Relaxed structures: Fd-3m PrPt2(111) on Fm-3m Li3Sb(111)

3 cells of PrPt2(111) on 4 of Li3Sb(111), with [11-2] along [10-1]; the film is strained by −3.0% and −3.0% in the plane and +3.0% along its normal. The learned potential PET-MAD placed the film on the substrate, for up to three pairs of terminations. DFT then relaxed up to 6 Å on each side of the interface, with the rest of the substrate held and the rest of the film rigid, and the same atoms of each slab alone.

The interface (72 Li, 18 Pr, 36 Pt and 24 Sb atoms), relaxed in r2SCAN+rVV10:
150
Lattice="-9.2287 0 0 4.6144 -7.9923 0 0 0 50.4" pbc="T T F"
Li 2.293 -4.01 7.262
Li -0.014 -0.013 7.262
Li -2.163 -6.582 7.686
Li -4.47 -2.586 7.686
Li 2.133 -6.767 7.794
Li -0.175 -2.771 7.794
Sb -4.688 -5.374 8.414
Sb -6.995 -1.378 8.414
Sb 0.051 -5.304 8.673
Sb -2.256 -1.308 8.673
Li -2.347 -4.027 9.298
Li -4.654 -0.03 9.298
Li -4.604 -7.988 9.7
Li -6.911 -3.992 9.7
Li 2.213 -6.719 10.501
Li -0.094 -2.723 10.501
Li -2.199 -6.615 10.552
Li -4.506 -2.619 10.552
Li -4.626 -5.342 11.363
Li -6.934 -1.346 11.363
Li 0.023 -5.318 11.462
Li -2.284 -1.322 11.462
Sb -2.307 -3.996 12.369
Sb 2.307 -3.996 12.369
Sb -4.614 0 12.369
Sb 0 0 12.369
Li -2.307 -6.66 13.311
Li 2.307 -6.66 13.311
Li -4.614 -2.664 13.311
Li 0 -2.664 13.311
Li -4.614 -5.328 14.253
Li 0 -5.328 14.253
Li -6.921 -1.332 14.253
Li -2.307 -1.332 14.253
Li -2.307 -3.996 15.195
Li 2.307 -3.996 15.195
Li -4.614 0 15.195
Li 0 0 15.195
Sb -2.307 -6.66 16.137
Sb 2.307 -6.66 16.137
Sb -4.614 -2.664 16.137
Sb 0 -2.664 16.137
Li -4.614 -5.328 17.078
Li 0 -5.328 17.078
Li -6.921 -1.332 17.078
Li -2.307 -1.332 17.078
Li -2.307 -3.996 18.02
Li 2.307 -3.996 18.02
Li -4.614 0 18.02
Li 0 0 18.02
Li -2.307 -6.66 18.962
Li 2.307 -6.66 18.962
Li -4.614 -2.664 18.962
Li 0 -2.664 18.962
Sb -4.614 -5.328 19.904
Sb 0 -5.328 19.904
Sb -6.921 -1.332 19.904
Sb -2.307 -1.332 19.904
Li -2.307 -3.996 20.846
Li 2.307 -3.996 20.846
Li -4.614 0 20.846
Li 0 0 20.846
Li -2.307 -6.66 21.788
Li 2.307 -6.66 21.788
Li -4.614 -2.664 21.788
Li 0 -2.664 21.788
Li -4.614 -5.328 22.73
Li 0 -5.328 22.73
Li -6.921 -1.332 22.73
Li -2.307 -1.332 22.73
Sb -2.325 -3.974 23.703
Sb 2.297 -4.003 23.712
Sb -4.599 0 23.686
Sb -0.051 -0.028 23.719
Li -2.371 -6.693 24.452
Li 2.285 -6.611 24.725
Li -4.659 -2.674 24.675
Li 0.031 -2.695 24.769
Li -2.366 -1.282 25.266
Li -0.254 -5.533 25.37
Li -4.543 -5.449 25.388
Li -6.698 -1.1 25.579
Li 2.182 -3.979 26.576
Li -2.35 -3.914 26.674
Li -0.053 -0.011 26.762
Sb -2.323 -6.608 27.156
Li -0.022 -7.929 27.356
Sb -4.845 -2.639 27.556
Sb 2.402 -6.59 27.7
Sb -0.112 -2.61 27.743
Li -2.604 -1.342 27.85
Li -4.484 -5.278 28.011
Li -0.062 -5.28 28.02
Li -7.047 -1.111 28.337
Pt -4.811 -1.249 29.936
Pt -5.345 -6.303 30.052
Pt -0.546 -3.951 30.058
Li -3.532 -3.68 30.084
Li 1.078 -6.615 30.152
Pr -6.776 -3.707 30.273
Pr -2.142 -6.606 30.418
Pr -1.636 -1.131 30.493
Pt -6.652 -1.208 32.149
Pt 0.281 -7.876 32.231
Pt -4.332 -7.837 32.274
Pt -4.36 -5.162 32.255
Pt 0.256 -5.215 32.279
Pt -2.04 -3.856 32.315
Pt 2.577 -6.533 32.438
Pt -4.331 -2.507 32.351
Pt 0.275 -2.537 32.363
Pr -2.055 -6.537 33.905
Pr -6.661 -3.864 33.885
Pr -2.059 -1.211 33.973
Pt 0.95 -6.552 34.591
Pt -3.599 -3.911 34.587
Pt -8.164 -1.182 34.571
Pr -5.144 -6.528 35.179
Pr -0.505 -3.872 35.173
Pr -5.138 -1.221 35.157
Pt -2.828 -7.872 36.864
Pt 1.788 -7.871 36.865
Pt -0.522 -6.54 36.867
Pt -2.826 -5.207 36.865
Pt 1.787 -5.207 36.864
Pt -5.137 -3.876 36.867
Pt -7.441 -2.543 36.865
Pt -2.828 -2.543 36.864
Pt -0.522 -1.212 36.867
Pr -5.138 -6.536 38.573
Pr -0.523 -3.872 38.573
Pr -5.138 -1.208 38.573
Pt -2.063 -6.538 39.173
Pt -6.678 -3.874 39.173
Pt -2.063 -1.21 39.173
Pr 1.014 -6.537 39.772
Pr -3.601 -3.873 39.772
Pr -8.215 -1.209 39.772
Pt -1.28 -7.878 41.529
Pt 3.337 -7.868 41.536
Pt -3.596 -6.539 41.541
Pt -5.895 -5.214 41.529
Pt -1.277 -5.204 41.536
Pt 1.019 -3.875 41.541
Pt -1.28 -2.55 41.529
Pt -5.892 -2.539 41.536
Pt -3.596 -1.21 41.541
Pr 1.019 -6.535 43.103
Pr -3.595 -3.871 43.103
Pr -8.21 -1.207 43.103

The strained slab of Fd-3m PrPt2(111) alone (18 Pr and 36 Pt atoms), relaxed in r2SCAN+rVV10:
54
Lattice="-9.2287 0 0 4.6144 -7.9923 0 0 0 26.88" pbc="T T F"
Pt -5.156 -6.528 6.951
Pt -0.542 -3.864 6.951
Pt -5.156 -1.2 6.951
Pr -2.085 -6.535 7.286
Pr -6.699 -3.871 7.286
Pr -2.085 -1.207 7.286
Pt -4.382 -7.84 9.212
Pt 0.231 -7.85 9.195
Pt 2.548 -6.516 9.211
Pt -4.384 -5.186 9.195
Pt 0.232 -5.176 9.212
Pt -2.066 -3.852 9.211
Pt -4.382 -2.512 9.212
Pt 0.231 -2.522 9.195
Pt -6.681 -1.188 9.211
Pr -2.075 -6.519 10.807
Pr -6.689 -3.855 10.807
Pr -2.075 -1.191 10.807
Pt 0.996 -6.529 11.461
Pt -3.618 -3.865 11.461
Pt -8.233 -1.2 11.461
Pr -5.154 -6.525 12.066
Pr -0.539 -3.861 12.066
Pr -5.154 -1.197 12.066
Pt -2.848 -7.861 13.748
Pt 1.768 -7.86 13.749
Pt -2.847 -5.196 13.749
Pt 1.766 -5.196 13.748
Pt -7.461 -2.532 13.749
Pt -2.848 -2.532 13.748
Pt -0.542 -6.529 13.751
Pt -5.157 -3.865 13.751
Pt -0.543 -1.201 13.751
Pr -5.158 -6.525 15.457
Pr -0.543 -3.861 15.457
Pr -5.158 -1.196 15.457
Pt -2.084 -6.527 16.057
Pt -6.698 -3.863 16.057
Pt -2.084 -1.199 16.057
Pr 0.993 -6.526 16.656
Pr -3.621 -3.862 16.656
Pr -8.236 -1.198 16.656
Pt -1.301 -7.867 18.413
Pt 3.317 -7.857 18.421
Pt -3.616 -6.528 18.425
Pt -5.915 -5.203 18.413
Pt -1.298 -5.192 18.421
Pt 0.998 -3.864 18.425
Pt -5.912 -2.528 18.421
Pt -1.301 -2.539 18.413
Pt -3.616 -1.2 18.425
Pr 0.999 -6.524 19.987
Pr -3.615 -3.86 19.987
Pr -8.23 -1.196 19.987

The interface (72 Li, 18 Pr, 36 Pt and 24 Sb atoms), relaxed in r2SCAN+rVV10:
150
Lattice="-9.2287 0 0 4.6144 -7.9923 0 0 0 50.4" pbc="T T F"
Li 2.293 -4.01 7.152
Li -0.014 -0.013 7.152
Li -2.163 -6.582 7.577
Li -4.47 -2.586 7.577
Li 2.133 -6.767 7.685
Li -0.175 -2.771 7.685
Sb -4.688 -5.374 8.305
Sb -6.995 -1.378 8.305
Sb 0.051 -5.304 8.564
Sb -2.256 -1.308 8.564
Li -2.347 -4.027 9.189
Li -4.654 -0.03 9.189
Li -4.604 -7.988 9.59
Li -6.911 -3.992 9.59
Li 2.213 -6.719 10.392
Li -2.199 -6.615 10.443
Li -0.094 -2.723 10.392
Li -4.506 -2.619 10.443
Li -4.626 -5.342 11.253
Li -6.934 -1.346 11.253
Li 0.023 -5.318 11.353
Li -2.284 -1.322 11.353
Sb -2.307 -3.996 12.259
Sb 2.307 -3.996 12.259
Sb -4.614 0 12.259
Sb 0 0 12.259
Li -2.307 -6.66 13.201
Li 2.307 -6.66 13.201
Li -4.614 -2.664 13.201
Li 0 -2.664 13.201
Li -4.614 -5.328 14.143
Li 0 -5.328 14.143
Li -6.921 -1.332 14.143
Li -2.307 -1.332 14.143
Li -2.307 -3.996 15.085
Li 2.307 -3.996 15.085
Li -4.614 0 15.085
Li 0 0 15.085
Sb -2.307 -6.66 16.027
Sb 2.307 -6.66 16.027
Sb -4.614 -2.664 16.027
Sb 0 -2.664 16.027
Li -4.614 -5.328 16.969
Li 0 -5.328 16.969
Li -6.921 -1.332 16.969
Li -2.307 -1.332 16.969
Li -2.307 -3.996 17.911
Li 2.307 -3.996 17.911
Li -4.614 0 17.911
Li 0 0 17.911
Li -2.307 -6.66 18.853
Li 2.307 -6.66 18.853
Li -4.614 -2.664 18.853
Li 0 -2.664 18.853
Sb -4.614 -5.328 19.795
Sb 0 -5.328 19.795
Sb -6.921 -1.332 19.795
Sb -2.307 -1.332 19.795
Li -2.307 -3.996 20.736
Li 2.307 -3.996 20.736
Li -4.614 0 20.736
Li 0 0 20.736
Li -2.307 -6.66 21.678
Li 2.307 -6.66 21.678
Li -4.614 -2.664 21.678
Li 0 -2.664 21.678
Li -4.614 -5.328 22.62
Li 0 -5.328 22.62
Li -6.921 -1.332 22.62
Li -2.307 -1.332 22.62
Sb 2.262 -4.021 23.543
Sb 0.001 -7.979 23.622
Sb -2.253 -3.955 23.554
Sb -0.037 -0.017 23.57
Li -2.499 -6.605 24.508
Li -4.684 -2.825 24.488
Li 0.13 -2.576 24.619
Li 2.469 -6.568 24.668
Li -0.187 -5.447 25.018
Li -2.509 -1.414 24.985
Li -6.627 -1.124 25.872
Li -6.811 -3.9 26.319
Li -2.04 -3.839 26.427
Li -4.471 -7.911 26.458
Li 0.26 -7.809 26.572
Li -4.41 -5.185 26.608
Sb -2.041 -6.473 27.283
Sb -4.417 -2.518 27.263
Li -2.084 -1.235 27.501
Li 0.327 -5.081 27.578
Sb 0.336 -2.466 27.579
Sb 2.565 -6.534 27.787
Li -6.947 -0.677 29.148
Li -2.675 -3.452 29.433
Li -3.926 -6.084 29.452
Li -4.044 -0.932 29.525
Pr -6.203 -3.758 29.797
Pr -0.752 -6.043 30.247
Pr -0.793 -0.78 30.21
Pt -3.181 -7.424 31.642
Pt -3.177 -4.736 31.623
Pt -5.496 -0.774 31.571
Pt -3.128 -2.067 31.673
Pt -5.483 -6.063 31.782
Pt -0.849 -3.428 31.826
Pt -7.789 -2.094 31.764
Pt 1.419 -7.435 31.892
Pt 1.403 -4.762 31.936
Pr -5.42 -3.358 33.251
Pr -0.904 -6.081 33.539
Pr -0.858 -0.773 33.53
Pt 2.257 -6.088 34.114
Pt -2.442 -3.422 34.063
Pt -6.987 -0.705 34.054
Pr -3.965 -6.041 34.641
Pr 0.732 -3.402 34.691
Pr -3.945 -0.759 34.669
Pt -1.62 -7.41 36.363
Pt 2.996 -7.41 36.364
Pt 0.686 -6.079 36.366
Pt -6.235 -4.746 36.363
Pt -1.619 -4.746 36.364
Pt -3.929 -3.415 36.366
Pt -6.233 -2.081 36.364
Pt -1.62 -2.082 36.363
Pt -8.543 -0.751 36.366
Pr -3.931 -6.076 38.066
Pr 0.683 -3.412 38.066
Pr -3.931 -0.748 38.066
Pt -0.855 -6.08 38.663
Pt -5.469 -3.415 38.663
Pt -0.855 -0.751 38.663
Pr 2.219 -6.077 39.366
Pr -2.395 -3.413 39.366
Pr -7.01 -0.749 39.366
Pt -4.71 -7.402 40.963
Pt -0.076 -7.402 40.961
Pt -2.393 -6.088 40.955
Pt -4.691 -4.738 40.961
Pt -0.096 -4.738 40.963
Pt -7.008 -3.424 40.955
Pt -4.71 -2.074 40.963
Pt -0.076 -2.074 40.961
Pt -2.393 -0.76 40.955
Pr 2.221 -6.062 42.993
Pr -2.393 -3.398 42.993
Pr -7.008 -0.734 42.993
Pt -3.92 -6.062 43.222
Pt 0.695 -3.398 43.222
Pt -3.92 -0.734 43.222

The strained slab of Fd-3m PrPt2(111) alone (18 Pr and 36 Pt atoms), relaxed in r2SCAN+rVV10:
54
Lattice="-9.2287 0 0 4.6144 -7.9923 0 0 0 26.88" pbc="T T F"
Pr -0.817 -6.055 6.957
Pr -5.432 -3.391 6.956
Pr -0.818 -0.727 6.956
Pt -2.986 -7.297 8.524
Pt 1.344 -7.316 8.548
Pt -5.418 -6.222 8.533
Pt -3.27 -4.652 8.548
Pt 1.629 -4.632 8.524
Pt -0.804 -3.558 8.533
Pt -7.885 -1.988 8.548
Pt -2.986 -1.968 8.524
Pt -5.418 -0.894 8.533
Pr -0.809 -6.058 10.273
Pr -5.423 -3.393 10.273
Pr -0.809 -0.729 10.273
Pt 2.269 -6.045 10.836
Pt -2.345 -3.38 10.836
Pt -6.96 -0.716 10.836
Pr -3.884 -6.053 11.441
Pr 0.73 -3.389 11.442
Pr -3.884 -0.725 11.441
Pt -1.576 -7.388 13.135
Pt 3.039 -7.387 13.136
Pt 0.729 -6.056 13.138
Pt -6.191 -4.723 13.135
Pt -1.575 -4.723 13.136
Pt -3.885 -3.392 13.138
Pt -6.189 -2.059 13.136
Pt -1.576 -2.059 13.135
Pt -8.499 -0.728 13.138
Pr -3.887 -6.053 14.838
Pr 0.727 -3.389 14.838
Pr -3.887 -0.725 14.838
Pt -0.811 -6.057 15.435
Pt -5.426 -3.393 15.435
Pt -0.811 -0.729 15.435
Pr 2.263 -6.055 16.138
Pr -2.352 -3.391 16.138
Pr -6.966 -0.727 16.138
Pt -4.666 -7.379 17.735
Pt -0.032 -7.38 17.732
Pt -2.35 -6.066 17.727
Pt -4.647 -4.715 17.732
Pt -0.052 -4.715 17.735
Pt -6.964 -3.401 17.727
Pt -4.666 -2.051 17.735
Pt -0.032 -2.051 17.732
Pt -2.35 -0.737 17.727
Pr 2.265 -6.04 19.765
Pr -2.349 -3.375 19.765
Pr -6.964 -0.711 19.765
Pt -3.876 -6.04 19.993
Pt 0.739 -3.376 19.993
Pt -3.876 -0.712 19.993

The interface (72 Li, 18 Pr, 36 Pt and 24 Sb atoms), relaxed in r2SCAN+rVV10:
150
Lattice="-9.2287 0 0 4.6144 -7.9923 0 0 0 50.4" pbc="T T F"
Li 2.293 -4.01 7.441
Li -0.014 -0.013 7.441
Li -2.163 -6.582 7.865
Li -4.47 -2.586 7.865
Li 2.133 -6.767 7.973
Li -0.175 -2.771 7.973
Sb -4.688 -5.374 8.593
Sb -6.995 -1.378 8.593
Sb 0.051 -5.304 8.852
Sb -2.256 -1.308 8.852
Li -2.347 -4.027 9.477
Li -4.654 -0.03 9.477
Li -4.604 -7.988 9.879
Li -6.911 -3.992 9.879
Li 2.213 -6.719 10.68
Li -2.199 -6.615 10.731
Li -0.094 -2.723 10.68
Li -4.506 -2.619 10.731
Li -4.626 -5.342 11.541
Li -6.934 -1.346 11.541
Li 0.023 -5.318 11.641
Li -2.284 -1.322 11.641
Sb -2.307 -3.996 12.548
Sb 2.307 -3.996 12.548
Sb -4.614 0 12.548
Sb 0 0 12.548
Li -2.307 -6.66 13.49
Li 2.307 -6.66 13.49
Li -4.614 -2.664 13.49
Li 0 -2.664 13.49
Li -4.614 -5.328 14.432
Li 0 -5.328 14.432
Li -6.921 -1.332 14.432
Li -2.307 -1.332 14.432
Li -2.307 -3.996 15.373
Li 2.307 -3.996 15.373
Li -4.614 0 15.373
Li 0 0 15.373
Sb -2.307 -6.66 16.315
Sb 2.307 -6.66 16.315
Sb -4.614 -2.664 16.315
Sb 0 -2.664 16.315
Li -4.614 -5.328 17.257
Li 0 -5.328 17.257
Li -6.921 -1.332 17.257
Li -2.307 -1.332 17.257
Li -2.307 -3.996 18.199
Li 2.307 -3.996 18.199
Li -4.614 0 18.199
Li 0 0 18.199
Li -2.307 -6.66 19.141
Li 2.307 -6.66 19.141
Li -4.614 -2.664 19.141
Li 0 -2.664 19.141
Sb -4.614 -5.328 20.083
Sb 0 -5.328 20.083
Sb -6.921 -1.332 20.083
Sb -2.307 -1.332 20.083
Li -2.307 -3.996 21.025
Li 2.307 -3.996 21.025
Li -4.614 0 21.025
Li 0 0 21.025
Li -2.307 -6.66 21.967
Li 2.307 -6.66 21.967
Li -4.614 -2.664 21.967
Li 0 -2.664 21.967
Li -4.614 -5.328 22.909
Li 0 -5.328 22.909
Li -6.921 -1.332 22.909
Li -2.307 -1.332 22.909
Sb -0.016 -7.979 23.834
Sb -2.297 -4.004 23.818
Sb -4.619 -7.978 23.889
Sb -6.909 -3.995 23.864
Li 2.318 -6.702 24.805
Li -4.614 -2.668 24.826
Li -0.046 -2.603 24.769
Li -2.323 -6.663 24.865
Li 0.166 -5.192 25.294
Li -7.052 -1.424 25.827
Li -4.609 -5.378 25.88
Li -2.385 -1.333 25.902
Li -2.332 -4.016 26.556
Li -4.743 -0.027 26.586
Li -6.864 -4.035 26.795
Li -0.088 -0.037 26.823
Sb 0.059 -2.726 27.595
Sb 2.146 -6.724 27.678
Li -0.24 -5.425 27.685
Sb -4.51 -2.654 27.658
Sb -2.539 -6.653 27.792
Li -6.808 -1.602 28.794
Li -2.25 -1.336 28.808
Li -4.893 -5.229 28.885
Li -1.98 -3.825 29.149
Li -0.348 -7.79 29.216
Pr 1.169 -4.886 30.192
Pr -8.988 -0.052 30.525
Pr -4.43 -2.708 31.084
Pt -1.365 -2.561 31.474
Pt -5.965 -0.196 31.524
Pt -5.635 -5.39 31.554
Pr -2.423 -5.466 31.962
Pr 1.719 -7.869 32.195
Pr -7.591 -2.617 32.394
Pt 1.754 -5.324 33.759
Pt -0.59 -4.031 33.846
Pt -2.868 -2.664 33.821
Pt -7.491 -0.01 33.838
Pt -5.144 -6.676 33.893
Pt -0.525 -6.705 33.896
Pt -5.144 -4.022 33.888
Pt -5.176 -1.359 33.941
Pt -0.578 -1.326 33.888
Pr -2.848 -5.349 35.471
Pr -7.449 -2.703 35.616
Pr -2.825 -0.025 35.563
Pt 0.265 -5.344 36.153
Pt -4.346 -2.697 36.176
Pt -8.963 -0.025 36.181
Pr -5.899 -5.353 36.739
Pr -1.285 -2.689 36.739
Pr -5.899 -0.025 36.739
Pt -3.589 -6.685 38.436
Pt 1.027 -6.684 38.437
Pt -1.284 -5.353 38.439
Pt -3.588 -4.02 38.437
Pt 1.025 -4.021 38.436
Pt -5.898 -2.689 38.439
Pt -8.202 -1.356 38.437
Pt -3.589 -1.357 38.436
Pt -1.284 -0.025 38.439
Pr -5.899 -5.352 40.182
Pr -1.285 -2.688 40.182
Pr -5.899 -0.024 40.182
Pt -2.824 -5.355 40.702
Pt -7.439 -2.691 40.702
Pt -2.824 -0.026 40.702
Pr 0.25 -5.353 41.745
Pr -4.365 -2.688 41.745
Pr -8.979 -0.024 41.745
Pt -2.044 -6.7 42.982
Pt 2.57 -6.669 42.981
Pt -4.376 -5.354 42.981
Pt -6.659 -4.036 42.982
Pt -2.044 -4.005 42.981
Pt 0.238 -2.689 42.981
Pt -2.044 -1.372 42.982
Pt -6.659 -1.341 42.981
Pt -4.376 -0.025 42.981

The strained slab of Fd-3m PrPt2(111) alone (18 Pr and 36 Pt atoms), relaxed in r2SCAN+rVV10:
54
Lattice="-9.2287 0 0 4.6144 -7.9923 0 0 0 25.6" pbc="T T F"
Pr 0.242 -5.369 6.843
Pr -4.37 -2.704 6.843
Pr -8.986 -0.038 6.845
Pt -5.91 -5.371 7.46
Pt -1.302 -2.708 7.46
Pt -5.912 -0.038 7.46
Pr -2.83 -5.364 8.149
Pr -7.445 -2.701 8.146
Pr -2.831 -0.036 8.148
Pt -5.137 -6.706 9.769
Pt -0.525 -6.702 9.779
Pt 1.777 -5.371 9.77
Pt -5.139 -4.037 9.776
Pt -0.522 -4.043 9.767
Pt -2.836 -2.706 9.775
Pt -5.136 -1.379 9.764
Pt -0.524 -1.373 9.773
Pt -7.451 -0.043 9.772
Pr -2.835 -5.372 11.504
Pr -7.449 -2.708 11.502
Pr -2.835 -0.044 11.503
Pt 0.243 -5.366 12.086
Pt -4.373 -2.702 12.086
Pt -8.986 -0.04 12.086
Pr -5.909 -5.368 12.668
Pr -1.295 -2.704 12.668
Pr -5.909 -0.04 12.668
Pt -3.6 -6.7 14.365
Pt 1.016 -6.699 14.366
Pt -1.294 -5.368 14.368
Pt -3.598 -4.035 14.366
Pt 1.015 -4.036 14.365
Pt -5.908 -2.704 14.368
Pt -8.213 -1.371 14.366
Pt -3.6 -1.372 14.365
Pt -1.294 -0.04 14.368
Pr -5.91 -5.367 16.111
Pr -1.296 -2.703 16.111
Pr -5.91 -0.039 16.111
Pt -2.835 -5.37 16.631
Pt -7.449 -2.706 16.631
Pt -2.835 -0.042 16.631
Pr 0.239 -5.368 17.674
Pr -4.375 -2.704 17.674
Pr -8.99 -0.039 17.674
Pt -2.055 -6.715 18.911
Pt 2.56 -6.684 18.91
Pt -4.387 -5.369 18.91
Pt -6.669 -4.051 18.911
Pt -2.055 -4.02 18.91
Pt 0.228 -2.704 18.91
Pt -6.669 -1.356 18.91
Pt -2.055 -1.387 18.911
Pt -4.387 -0.04 18.91
